Relaxed surfaces of Ba8Bi5S (I-4)

Miller indices refer to the conventional cell with roughly a = 10.5 Å, c = 10.6 Å. A slab's termination, or an adsorbate's site, needn't be the most stable one. Unless it was free, the lattice is the bulk crystal's, which may come from another functional.

A (112) slab (24 Ba, 15 Bi and 3 S atoms), relaxed in r2SCAN with the first 18 atoms held:
42
Lattice="9.1314 0 0 0 14.853 0 0 0 28.5236" pbc="T T F"
Ba 6.969 1.935 11.934
Ba 2.602 9.273 11.981
Ba 5.563 6.468 12.221
Ba 1.008 4.483 12.324
Ba 3.854 13.007 12.877
Ba 8.528 12.918 13.049
Bi 1.367 0.925 13.445
Bi 5.904 10.217 13.48
Ba 4.044 2.944 14.496
Bi 2.867 6.502 14.518
Ba 8.711 8.385 14.473
Bi 7.409 4.636 14.556
Bi 5.897 0 15.08
S 1.331 11.14 15.08
Ba 8.642 1.846 16.302
Ba 3.878 9.362 16.255
Ba 2.471 13.895 16.542
Ba 7.047 11.909 16.645
Ba 3.818 11.487 8.232
Ba 8.484 14.461 8.275
Ba 6.831 5.328 8.819
Ba 2.392 5.639 8.914
Bi 0.123 2.868 8.994
Bi 4.665 8.222 8.98
Bi 5.787 13.736 10.05
Ba 2.891 1.125 10.233
Ba 7.313 10.229 10.193
Bi 1.262 12.294 10.163
S 4.505 3.874 10.724
Bi 8.998 7.298 10.757
Ba 0.716 5.582 17.49
Ba 5.477 5.371 17.688
Bi 2.895 2.663 17.807
Bi 7.508 8.454 17.835
Ba 5.704 0.731 18.751
S 7.616 3.352 18.864
Bi 4.272 12.108 18.881
Bi 8.878 13.856 18.927
Ba 1.102 10.502 19.048
Bi 2.988 7.536 19.315
Ba 0.702 1.983 20.27
Ba 5.549 9.396 20.445

A (121) slab (24 Ba, 15 Bi and 3 S atoms), relaxed in r2SCAN with the first 14 atoms held:
42
Lattice="9.1314 0 0 -0.1431 14.9401 0 0 0 28.2893" pbc="T T F"
Ba 1.876 9.267 12.196
Ba 6.175 11.299 12.234
Ba 3.409 2.782 12.579
Ba 8.083 2.887 12.742
Bi 6.04 0.058 13.249
Bi 1.436 5.649 13.236
Ba 7.838 7.662 14.213
Ba 3.152 13.02 14.243
S 4.423 9.403 14.323
Bi 8.981 11.25 14.318
Bi 1.438 1.017 14.864
Bi 5.978 4.755 14.874
Ba 3.283 6.764 15.987
Ba 7.749 14.041 16.093
Ba 3.613 4.305 8.041
Ba 8.627 1.386 8.22
Ba 5.124 10.234 8.556
Ba 0.539 10.48 8.587
Bi 2.823 7.583 8.738
Bi 7.354 13.126 8.763
S 1.85 2.451 9.76
Bi 6.339 3.489 9.751
Ba 4.817 0.084 9.952
Ba 0.142 5.71 9.971
Bi 7.521 8.593 10.588
Bi 2.918 12.14 10.589
Ba 4.861 6.538 11.613
Ba 0.068 13.882 11.818
Ba 4.831 1.805 16.253
Ba 0.262 3.981 16.402
Ba 6.171 10.088 17.024
Bi 8.944 7.372 17.667
Ba 1.523 10.451 17.654
Bi 4.503 13.296 17.784
S 7.56 2.156 18.161
Ba 6.132 5.287 18.515
Ba 1.139 0.584 18.583
Bi 3.182 3.287 19.116
Bi 4.062 8.258 19.053
Bi 7.226 12.683 19.334
Ba 5.714 0.789 20.052
Ba 1.769 6.206 20.253

A (130) slab (32 Ba, 20 Bi and 4 S atoms), relaxed in r2SCAN with the first 20 atoms held:
56
Lattice="10.6264 0 0 -5.3132 16.6062 0 0 0 28.3441" pbc="T T F"
S 7.97 4.982 11.72
Ba 2.131 9.955 12.219
Ba 4.71 3.459 13.046
Bi -1.306 9.543 12.97
Bi -4.008 13.696 12.96
Ba 0.603 6.308 13.243
Bi 5.313 0 13.381
Ba 8.496 2.16 13.389
Ba 3.183 14.447 13.372
Ba 5.916 10.299 13.518
Ba -0.603 13.148 13.716
Bi 1.306 2.91 13.802
Bi 4.008 7.063 13.792
Ba 7.444 6.651 14.542
S 2.657 11.624 15.041
Ba -3.183 16.598 15.54
Bi 6.619 3.733 16.281
Bi 4.008 16.185 16.291
Ba -0.603 10.101 16.367
Ba 5.916 12.95 16.565
Ba 2.502 10.152 8.252
Ba 7.425 3.342 9.21
S -2.541 14.732 9.183
Bi 4.148 2.891 9.624
Bi 1.094 7.282 9.599
Ba 5.077 13.844 9.634
Bi 5.571 9.943 9.765
Ba 0.346 16.006 9.809
Bi 9.233 0.64 10.207
Ba 0.828 3.692 10.157
Ba -1.994 12.007 10.158
Ba 4.368 6.576 10.297
Ba -2.218 7.724 10.279
Bi 1.559 12.784 10.387
Ba 2.083 0.133 11.333
Ba 3.214 4.665 16.537
Ba 5.885 0.407 16.704
Bi 0.021 6.599 16.726
Ba 3.236 8.738 16.719
Ba -0.484 3.005 17.122
Bi -1.282 13.948 17.243
Bi 6.663 9.643 17.35
S 2.915 1.86 17.909
Ba 2.189 12.947 17.932
Ba 7.483 6.388 18.629
Bi 1.028 9.952 19.508
Bi 4.154 6.363 19.645
Ba -3.257 16.129 19.625
Ba 5.267 3.08 19.708
Ba -2.047 11.813 19.92
Bi -0.025 14.997 19.86
Ba 3.3 16.326 19.937
Ba 0.823 6.426 20.128
Bi 5.24 13.333 20.117
Bi 8.837 3.334 20.327
Ba 4.422 9.845 20.385

A (211) slab (24 Ba, 15 Bi and 3 S atoms), relaxed in r2SCAN with the first 16 atoms held:
42
Lattice="9.1314 0 0 0.1431 14.9401 0 0 0 28.6336" pbc="T T F"
Ba 1.852 5.413 12.142
Ba 6.387 7.526 12.196
Ba 8.226 13.888 12.807
Ba 3.552 14.082 12.798
S 1.474 1.788 13.332
Bi 6.121 11.105 13.34
Ba 8.059 3.692 14.29
Bi 4.53 5.504 14.416
Bi 9.131 7.383 14.406
Ba 3.426 9.128 14.51
Bi 6.032 0.858 14.927
Bi 1.58 12.066 14.94
Ba 3.226 2.631 16.024
Ba 7.981 10.204 16.182
Ba 4.944 12.855 16.438
Ba 0.203 0.027 16.492
Ba 3.611 0.527 7.943
Ba 5.193 6.302 8.729
Ba 0.461 6.696 8.735
Bi 2.758 3.759 8.891
S 7.352 8.719 9.416
Ba 5.16 11.023 9.927
Bi 1.782 13.332 9.87
Bi 6.2 14.564 10.057
Ba 0.231 1.713 10.265
Bi 3.039 8.285 10.554
Bi 7.596 4.611 10.739
Ba 0.322 10.267 11.44
Ba 4.838 2.709 11.744
Ba 6.465 6.627 17.031
Ba 2.074 6.518 17.486
S 4.551 9.513 17.466
Bi 9.089 3.564 17.846
Ba 6.222 1.393 18.607
Ba 1.766 11.331 18.595
Bi 7.715 12.962 18.699
Bi 3.183 14.644 18.78
Bi 4.612 4.586 19.334
Bi 8.828 8.375 19.326
Ba 6.102 10.272 19.948
Ba 2.142 2.495 20.306
Ba 7.734 5.362 20.502

A (101) slab (16 Ba, 10 Bi and 2 S atoms), relaxed in r2SCAN with the first 11 atoms held:
28
Lattice="9.1314 0 0 3.0915 8.5922 0 0 0 29.9423" pbc="T T F"
Ba 4.801 5.654 12.648
Ba 3.283 1.463 12.842
Bi 12.08 8.492 13.624
Ba 7.838 3.231 13.752
Bi 7.478 6.87 14.572
Ba 11.007 5.237 15.37
S 4.423 3.109 15.492
Ba 6.357 0.551 16.353
Ba 1.9 0.387 16.457
Bi 8.981 3.101 17.338
Ba 6.175 5.185 17.402
Ba 5.109 0.645 8.039
S 10.346 7.285 8.665
Ba 3.432 5.161 8.965
Ba 8.15 4.961 9.076
Bi 5.938 7.492 9.801
Ba 9.164 0.925 10.195
Bi 5.928 2.705 10.578
Bi 10.525 4.12 11.587
Ba 9.342 7.453 11.783
Bi 3.039 6.755 18.49
Bi 4.275 0.064 19.142
Ba 2.995 3.23 19.874
Ba 9.144 5.754 19.852
Ba 7.57 1.238 19.998
Bi 6.328 4.202 21.246
Ba 5.081 7.415 21.292
Bi 9.118 3.272 22.308

A (114) slab (40 Ba, 25 Bi and 5 S atoms), relaxed in r2SCAN with the first 28 atoms held:
70
Lattice="14.853 0 0 7.4265 15.7748 0 0 0 29.462" pbc="T T F"
Bi 10.217 4.01 12.674
Ba 13.007 6.148 12.655
Ba 8.385 1.039 12.86
Ba 4.483 9.036 12.903
S 18.566 14.963 12.964
Bi 4.636 2.268 13.297
Ba 16.788 12.192 13.397
Bi 15.778 8.384 13.883
Ba 12.918 10.387 14.042
Ba 6.468 13.466 14.058
Bi 14.853 3.579 14.214
Ba 2.944 5.521 14.16
Bi 6.502 6.647 14.504
Ba 1.846 0.604 14.638
Bi 10.217 12.792 15.175
Ba 13.007 14.93 15.157
Ba 11.909 2.044 15.404
Ba 8.385 9.821 15.362
S 11.14 7.97 15.465
Bi 19.489 11.051 15.798
Ba 9.362 5.199 15.898
Bi 8.351 1.391 16.384
Ba 5.491 3.395 16.543
Ba 13.895 6.473 16.559
Bi 14.853 12.361 16.716
Ba 17.797 14.303 16.662
Bi 21.355 15.429 17.005
Ba 16.699 9.387 17.14
Ba 11.531 7.417 8.236
Bi 17.698 15.737 8.765
Bi 8.25 6.398 8.851
Ba 15.385 12.721 8.922
Ba 10.139 3.558 9.174
Ba 5.484 8.407 9.237
Bi 13.594 4.83 9.447
Bi 7.474 0.37 9.485
Bi 17.831 10.758 10.081
Ba 20.023 13.408 10.321
Ba 15.777 7.997 10.424
Ba 4.223 0.336 10.564
Bi 12.319 9.487 10.774
Ba 16.5 3.577 10.985
S 3.641 6.293 10.958
Bi 8.279 15.482 11.217
Ba 12.794 1.657 11.455
Ba 6.368 4.744 11.543
Ba 10.163 12.382 11.535
Bi 7.234 10.664 11.702
Bi 13.895 13.854 11.798
Ba 9.237 7.721 11.952
S 3.822 0.686 17.528
Ba 5.488 7.815 17.53
Ba 15.767 2.835 17.616
Bi 17.498 5.75 17.644
Ba 11.887 10.554 17.649
Ba 9.428 14.011 18.164
Bi 12.252 3.966 18.52
Ba 14.135 15.228 18.726
Ba 20.37 12.094 18.904
Bi 8.638 10.417 19.18
Ba 9.209 2.666 19.529
Bi 7.501 5.629 19.453
Ba 10.722 7.155 19.491
Bi 14.015 8.688 19.65
Ba 12.746 0.848 19.966
S 18.696 9.521 20.067
Ba 16.134 11.495 20.22
Bi 17.371 14.752 20.277
Ba 16.829 7.067 20.591
Ba 6.654 8.483 21.143

A (114) slab (56 Ba, 35 Bi and 7 S atoms), relaxed in r2SCAN with the first 28 atoms held:
98
Lattice="14.853 0 0 7.4265 15.7748 0 0 0 34.4647" pbc="T T F"
Bi 10.217 12.792 15.175
Ba 13.007 14.93 15.157
Ba 11.909 2.044 15.404
Ba 8.385 9.821 15.362
S 11.14 7.97 15.465
Bi 19.489 11.051 15.798
Ba 9.362 5.199 15.898
Bi 8.351 1.391 16.384
Ba 5.491 3.395 16.543
Ba 13.895 6.473 16.559
Bi 14.853 12.361 16.716
Ba 17.797 14.303 16.662
Bi 21.355 15.429 17.005
Ba 16.699 9.387 17.14
Bi 2.791 5.8 17.676
Ba 5.58 7.937 17.658
Ba 15.811 2.829 17.863
Ba 11.909 10.826 17.906
S 3.713 0.978 17.967
Bi 12.062 4.058 18.299
Ba 9.362 13.981 18.399
Bi 8.351 10.173 18.885
Ba 20.344 12.177 19.045
Ba 13.895 15.256 19.061
Bi 7.427 5.369 19.217
Ba 10.37 7.31 19.163
Bi 13.928 8.436 19.507
Ba 9.273 2.394 19.641
Ba 11.485 7.394 8.227
Bi 8.204 6.426 8.874
Bi 10.346 0.08 9.092
Ba 10.089 3.592 9.136
Ba 5.398 8.413 9.307
Ba 14.606 11.867 9.258
Bi 14.907 15.513 9.445
Bi 13.497 4.817 9.501
Bi 17.679 10.693 10.088
Ba 19.928 13.325 10.441
Ba 15.763 7.822 10.528
Ba 4.258 0.3 10.577
Bi 12.306 9.513 10.714
Ba 16.476 3.531 10.995
S 3.621 6.261 11.026
Bi 8.262 15.456 11.114
Ba 12.824 1.682 11.528
Ba 6.374 4.746 11.637
Ba 10.051 12.36 11.566
Bi 7.122 10.598 11.717
Bi 13.863 13.78 11.938
Ba 9.185 7.756 11.978
Bi 10.034 3.995 12.616
Ba 12.825 6.179 12.724
Ba 8.667 0.793 12.778
Ba 4.376 8.918 13.03
Bi 4.555 2.285 13.26
S 18.715 14.858 13.303
Ba 16.79 12.093 13.401
Bi 15.697 8.393 13.966
Ba 12.868 10.369 14.088
Bi 14.775 3.615 14.151
Ba 2.908 5.525 14.195
Ba 6.542 13.412 14.158
Ba 1.739 0.596 14.499
Bi 6.55 6.657 14.553
Ba 12.921 0.95 20.086
Bi 17.617 14.492 20.142
Ba 4.509 3.879 20.466
Ba 15.721 11.617 20.564
Bi 12.059 12.871 20.814
Ba 16.723 7.003 20.932
S 18.566 9.828 21.003
Bi 15.77 3.328 21.417
Ba 2.881 0.376 21.726
Ba 12.803 5.211 21.744
Ba 6.542 8.245 21.693
Bi 7.333 14.242 21.939
Ba 9.23 11.219 22.01
Bi 6.502 1.349 22.217
S 11.198 2.505 22.57
Bi 10.044 7.538 22.634
Ba 12.841 9.622 22.558
Ba 8.323 4.57 22.651
Ba 19.315 12.408 22.799
Ba 16.892 15.759 23.182
Bi 4.856 5.742 23.58
Ba 14.096 1.354 23.766
Ba 12.906 13.915 23.965
Ba 18.135 9.029 24.275
Bi 16.03 12.283 24.276
Bi 14.898 7.448 24.409
Ba 16.656 4.51 24.586
Bi 6.636 10.477 24.686
Ba 5.309 2.648 25.107
S 11.291 11.311 25.077
Bi 2.475 0.823 25.327
Ba 8.698 13.298 25.261
Ba 9.434 8.879 25.6
Ba 14.096 10.277 26.174

A (312) slab (32 Ba, 20 Bi and 4 S atoms), relaxed in r2SCAN with the first 20 atoms held:
56
Lattice="9.1314 0 0 3.2347 22.7898 0 0 0 27.0921" pbc="T T F"
Bi 4.673 22.509 11.439
Ba 6.387 9.404 11.694
Ba 8.202 20.705 11.657
Ba 1.852 7.319 12.039
Bi 6.121 13.134 12.142
Ba 4.889 4.668 12.287
Bi 6.176 18.043 12.817
Bi 10.711 14.379 13.533
Ba 3.369 19.991 13.559
Ba 3.426 11.414 13.664
Ba 8.083 1.095 13.911
Ba 3.409 1.284 13.866
S 1.474 3.983 13.891
Bi 9.131 9.68 13.891
Bi 4.53 7.837 14.255
Ba 8.059 6.033 14.473
Ba 9.478 17.522 14.51
Ba 4.944 15.437 14.855
Bi 9.213 21.252 14.959
Ba 7.981 12.786 15.104
Ba 9.323 17.927 8
Bi 7.879 20.983 8.049
Bi 8.725 14.417 8.061
Bi 6.213 16.064 8.343
Ba 9.722 7.839 8.435
Ba 5.255 7.469 8.541
Ba 5.684 12.352 8.684
S 7.492 9.893 8.798
Ba 3.579 1.369 8.957
Bi 2.849 5 9.265
Ba 10.995 21.958 9.332
Ba 5.16 19.323 9.559
Bi 3.14 9.915 9.863
Ba 9.426 11.792 10.642
S 11.122 18.806 10.569
Bi 7.657 6.254 10.845
Ba 9.421 3.349 10.948
Ba 3.623 15.81 11.021
Bi 6.099 1.488 11.203
Ba 8.153 15.673 11.33
Bi 5.951 3.254 15.757
Ba 3.204 5.351 16.135
Ba 6.362 19.256 16.337
S 4.499 12.492 16.527
Bi 3.186 17.791 16.63
Bi 4.692 22.745 16.653
Ba 7.018 9.158 16.803
Ba 2.058 9.525 16.82
Bi 7.731 16.027 17.035
Ba 9.047 3.219 17.289
Ba 10.958 14.414 17.278
Ba 4.746 0.582 17.447
Bi 9.456 6.599 17.681
Ba 11.307 20.659 17.73
Bi 8.96 11.677 18.369
Ba 6.223 13.562 18.783

A (100) slab (16 Ba, 10 Bi and 2 S atoms), relaxed in r2SCAN with the first 11 atoms held:
28
Lattice="10.5027 0 0 0 10.6264 0 0 0 26.2176" pbc="T T F"
Ba 1.864 4.71 11.599
Ba 3.205 8.496 11.684
Bi 5.251 5.313 12.375
S 0 7.97 12.375
Ba 7.297 8.496 13.066
Ba 8.638 4.71 13.151
Bi 7.879 1.306 13.695
Ba 0.776 0.603 14.24
Ba 4.56 2.131 14.421
Bi 1.319 4.008 14.999
Bi 3.932 9.321 15.003
Ba 3.765 10.125 8.043
Bi 2.583 6.991 8.552
Ba 5.852 6.099 9.02
Ba 9.831 7.407 9.398
Bi 6.822 9.425 9.522
Bi 8.826 4.136 9.686
Ba 9.693 0.853 10.444
Ba 6.016 2.083 10.726
Bi 2.612 1.277 10.924
Ba 0.605 7.546 15.559
Ba 4.589 5.833 15.81
Bi 7.859 6.668 16.155
Ba 8.548 3.213 16.893
Ba 6.859 10.083 16.88
S 5.52 2.507 17.27
Bi 10.196 10.614 17.559
Ba 2.668 1.602 17.766

A (201) slab (40 Ba, 25 Bi and 5 S atoms), relaxed in r2SCAN with the first 28 atoms held:
70
Lattice="10.5027 0 0 0 23.7063 0 0 0 27.5854" pbc="T T F"
Ba 3.205 5.596 11.637
Ba 9.727 8.567 11.796
S 0 4.818 12.023
Ba 7.116 18.856 12.238
Ba 5.942 10.017 12.31
Bi 1.319 0.104 12.62
Bi 2.624 8.955 12.596
Bi 9.183 11.955 12.624
Bi 2.628 14.876 12.608
Ba 6.027 14.005 12.785
Ba 7.297 4.984 12.876
Bi 0 19.053 13.2
Ba 9.812 15.294 13.625
Ba 3.387 18.169 13.629
Ba 8.457 22.213 13.991
Ba 4.475 1.477 14.15
S 5.251 21.435 14.377
Ba 1.864 11.767 14.592
Ba 0.691 2.927 14.664
Bi 7.875 1.865 14.95
Bi 3.932 4.865 14.978
Bi 7.879 7.786 14.962
Bi 6.571 16.72 14.974
Ba 0.776 6.915 15.139
Ba 2.046 21.6 15.23
Bi 5.251 11.963 15.554
Ba 4.56 8.204 15.979
Ba 8.638 11.079 15.983
Bi 0.662 10.934 7.803
Bi 1.064 13.892 7.967
Ba 5.568 4.599 8.145
Bi 2.391 5.518 8.164
Ba 6.579 19.132 8.395
Ba 3.587 8.859 8.866
Ba 9.704 5.598 9.144
Ba 8.318 12.738 9.254
Ba 4.352 15.126 9.384
Ba 1.97 2.416 9.977
Bi 6.723 7.26 10.038
Bi 7.668 16.198 10.049
Ba 0.672 16.711 10.102
Bi 3.62 19.048 10.064
S 5.22 12.194 10.188
Bi 7.836 21.794 10.254
Ba 0.664 21.038 10.568
Bi 5.259 2.424 10.798
Ba 2.034 12.04 10.821
Ba 8.519 1.333 11.258
Ba 4.606 22.316 11.276
Ba 3.053 15.394 16.211
S 10.396 14.271 16.523
Ba 9.839 18.118 16.465
Ba 7.023 4.882 16.85
Ba 5.893 19.442 16.817
Ba 6.021 23.323 17.015
Bi 2.628 18.748 17.366
Bi 1.453 9.451 17.463
Bi 2.75 0.61 17.551
Ba 7.276 14.264 17.593
Bi 8.906 21.413 17.629
Bi 10.303 4.662 17.885
Ba 9.893 1.253 18.026
Ba 3.15 4.596 18.337
Bi 4.12 12.991 18.258
S 5.547 6.893 18.68
Ba 8.914 7.924 18.695
Ba 0.71 12.433 18.968
Ba 1.495 21.324 19.188
Ba 4.868 9.849 19.43
Bi 8.026 11.29 19.52

A (101) slab (16 Ba, 10 Bi and 2 S atoms), relaxed in r2SCAN with the first 11 atoms held:
28
Lattice="9.1314 0 0 3.0915 8.5922 0 0 0 29.9195" pbc="T T F"
Ba 9.335 7.511 12.437
Bi 10.568 4.222 12.543
Ba 4.801 5.654 13.446
Ba 3.283 1.463 13.64
Bi 12.08 8.492 14.422
Ba 7.838 3.231 14.55
Bi 7.478 6.87 15.37
Ba 11.007 5.237 16.167
S 4.423 3.109 16.289
Ba 6.357 0.551 17.15
Ba 1.9 0.387 17.254
Bi 1.787 2.43 8.282
Ba 4.977 0.777 8.767
S 10.307 7.317 9.469
Ba 8.41 4.814 9.7
Ba 3.412 5.145 9.679
Bi 6.041 7.421 10.68
Ba 9.161 0.856 10.807
Bi 5.99 2.736 11.49
Ba 6.215 5.217 18.095
Bi 9.046 3.091 18.287
Bi 2.866 6.859 19.26
Ba 3.377 3.23 19.706
Bi 7.448 8.49 19.952
Ba 9.092 5.594 20.834
Ba 7.477 1.278 20.877
Bi 6.044 4.169 21.81
Ba 5.01 7.257 21.924

A (121) slab (24 Ba, 15 Bi and 3 S atoms), relaxed in r2SCAN with the first 16 atoms held:
42
Lattice="9.1314 0 0 -0.1431 14.9401 0 0 0 28.726" pbc="T T F"
Ba 1.876 9.267 12.196
Ba 6.175 11.299 12.234
Ba 3.409 2.782 12.579
Ba 8.083 2.887 12.742
Bi 6.04 0.058 13.249
Bi 1.436 5.649 13.236
Ba 7.838 7.662 14.213
Ba 3.152 13.02 14.243
S 4.423 9.403 14.323
Bi 8.981 11.25 14.318
Bi 1.438 1.017 14.864
Bi 5.978 4.755 14.874
Ba 3.283 6.764 15.987
Ba 7.749 14.041 16.093
Ba 4.967 1.826 16.492
Ba 0.135 3.858 16.53
Ba 8.512 1.435 8.288
Ba 5.124 10.316 8.497
Ba 0.457 10.647 8.553
Bi 7.209 13.176 8.837
Bi 2.69 7.908 8.859
Bi 6.173 3.499 9.812
Ba 4.604 0.209 9.905
Ba 0.263 5.605 9.909
S 1.354 1.83 10.44
Bi 7.563 8.559 10.528
Bi 2.93 12.136 10.575
Ba 4.848 6.424 11.374
Ba 0.129 14.085 11.753
Ba 1.799 10.326 17.013
Ba 6.505 10.262 17.333
Bi 8.89 7.393 17.564
Bi 4.35 13.233 17.785
S 7.703 1.677 18.138
Ba 1.625 0.497 18.451
Ba 6.045 5.546 18.582
Bi 3.052 3.713 18.791
Bi 4.156 8.496 19.224
Bi 8.987 12.328 19.341
Ba 6.554 14.607 20.016
Ba 1.678 6.457 20.181
Ba 3.018 11.471 20.458

A (121) slab (40 Ba, 25 Bi and 5 S atoms), relaxed in r2SCAN with the first 16 atoms held:
70
Lattice="9.1314 0 0 -0.1431 14.9401 0 0 0 37.318" pbc="T T F"
Ba 4.967 1.826 16.492
Ba 0.135 3.858 16.53
Ba 6.357 10.281 16.875
Ba 1.9 10.386 17.038
Bi 8.988 7.557 17.545
Bi 4.385 13.148 17.532
Ba 1.798 0.221 18.509
Ba 6.243 5.578 18.539
S 7.514 1.962 18.619
Bi 2.941 3.808 18.614
Bi 4.387 8.516 19.16
Bi 8.926 12.254 19.17
Ba 6.231 14.263 20.283
Ba 1.709 6.6 20.389
Ba 7.916 9.324 20.788
Ba 3.083 11.357 20.826
Ba 8.624 1.297 8.316
Ba 5.096 10.294 8.494
Ba 0.371 10.572 8.655
Bi 2.645 7.935 8.852
Bi 7.169 13.124 8.905
Bi 6.265 3.349 9.76
Ba 0.139 5.727 9.838
Ba 4.516 0.174 9.89
S 1.491 1.61 10.484
Bi 7.403 8.542 10.608
Bi 2.899 12.027 10.606
Ba 4.799 6.223 11.14
Ba 0.112 13.959 11.807
Ba 1.935 9.164 12.35
Ba 6.056 11.288 12.326
Ba 3.448 2.755 12.683
Ba 8.22 2.798 12.675
Bi 1.462 5.638 13.117
Bi 5.985 0.026 13.194
Ba 7.818 7.583 14.156
Bi 8.92 11.202 14.338
Ba 3.12 12.959 14.289
S 4.228 9.642 14.55
Bi 5.969 4.714 14.764
Bi 1.441 0.975 14.929
Ba 3.299 6.746 15.923
Ba 7.723 14.037 16.108
Ba 0.261 2.859 21.122
Ba 4.901 2.967 21.402
Bi 2.907 0.081 21.833
Bi 7.392 5.733 21.848
S 1.395 9.311 22.658
Ba 4.573 7.866 22.903
Bi 5.903 11.248 23.025
Ba 0.085 12.995 22.958
Bi 7.531 1.024 23.393
Bi 2.814 4.877 23.536
Ba 0.166 7.045 24.474
Ba 4.652 14.098 24.605
Ba 1.805 1.869 24.972
Ba 6.332 3.973 25.056
Ba 7.687 10.478 25.881
Bi 5.792 7.444 26.212
Ba 3.561 10.398 26.378
Bi 1.257 13.28 26.432
S 4.622 1.785 26.57
Ba 7.636 0.542 27.022
Ba 2.932 5.563 27.13
Bi 0.001 3.678 27.466
Bi 1.019 8.576 27.853
Bi 5.868 12.518 28.207
Ba 3.394 14.9 28.57
Ba 7.738 6.454 28.794
Ba -0.031 11.581 29.178

A (112) slab (48 Ba, 30 Bi and 6 S atoms), relaxed in r2SCAN with the first 32 atoms held:
84
Lattice="14.853 0 0 0 18.2629 0 0 0 28.7635" pbc="T T F"
Ba 6.468 3.569 12.221
Ba 6.468 12.7 12.221
Ba 4.483 8.124 12.324
Ba 4.483 17.255 12.324
Ba 13.007 5.278 12.877
Ba 13.007 14.409 12.877
Ba 12.918 0.604 13.049
Ba 12.918 9.735 13.049
Bi 0.925 7.764 13.445
Bi 0.925 16.896 13.445
Bi 10.217 3.227 13.48
Bi 10.217 12.359 13.48
Ba 8.385 0.421 14.473
Ba 2.944 5.087 14.496
Bi 6.502 6.264 14.518
Ba 8.385 9.552 14.473
Ba 2.944 14.218 14.496
Bi 6.502 15.396 14.518
Bi 4.636 1.723 14.556
Bi 4.636 10.854 14.556
Bi 0 3.235 15.08
S 11.14 7.8 15.08
Bi 0 12.366 15.08
S 11.14 16.932 15.08
Ba 1.846 0.49 16.302
Ba 9.362 5.254 16.255
Ba 1.846 9.621 16.302
Ba 9.362 14.385 16.255
Ba 13.895 6.66 16.542
Ba 13.895 15.792 16.542
Ba 11.909 2.084 16.645
Ba 11.909 11.215 16.645
Ba 11.587 5.235 8.158
Ba 14.464 9.797 8.218
Ba 11.489 14.548 8.176
Ba 5.415 2.383 8.715
Ba 5.322 11.439 8.804
Bi 8.278 4.494 8.931
Ba 5.639 6.754 8.886
Bi 8.23 13.57 8.933
Ba 5.623 15.82 8.86
Bi 2.858 9 8.979
Bi 3.091 18.209 9.068
Bi 13.739 12.53 9.98
Ba 10.294 1.779 10.137
Bi 13.686 3.231 10.076
Bi 12.341 7.839 10.121
Ba 0.965 15.658 10.107
Ba 1.125 6.207 10.222
Ba 10.255 10.97 10.169
Bi 12.195 16.96 10.301
Bi 7.281 0.145 10.685
S 3.915 4.67 10.674
S 3.864 13.751 10.678
Bi 7.302 9.285 10.756
Ba 1.829 2.06 11.706
Ba 9.275 6.511 11.771
Ba 1.884 11.32 11.779
Ba 9.23 15.639 11.859
Ba 5.462 8.226 17.123
Ba 5.592 17.541 17.524
Ba 5.411 12.848 17.614
Ba 5.34 3.66 17.723
Bi 8.428 1.694 17.813
Bi 2.598 6.179 17.763
Bi 2.673 15.321 17.824
Bi 8.427 10.746 18.005
Ba 0.68 3.394 18.742
Ba 0.599 12.623 18.743
Bi 12.162 14.035 18.848
Bi 13.856 0.227 18.912
S 3.359 1.501 18.881
Bi 12.11 4.841 18.887
Bi 13.924 9.427 18.892
Ba 10.616 8.004 19
Ba 10.468 17.201 18.953
S 3.806 10.339 19.107
Bi 7.529 15.231 19.371
Bi 7.386 6.427 19.563
Ba 1.913 8.261 20.246
Ba 1.972 17.54 20.26
Ba 9.298 3.732 20.394
Ba 6.407 9.562 20.514
Ba 9.589 12.855 20.497
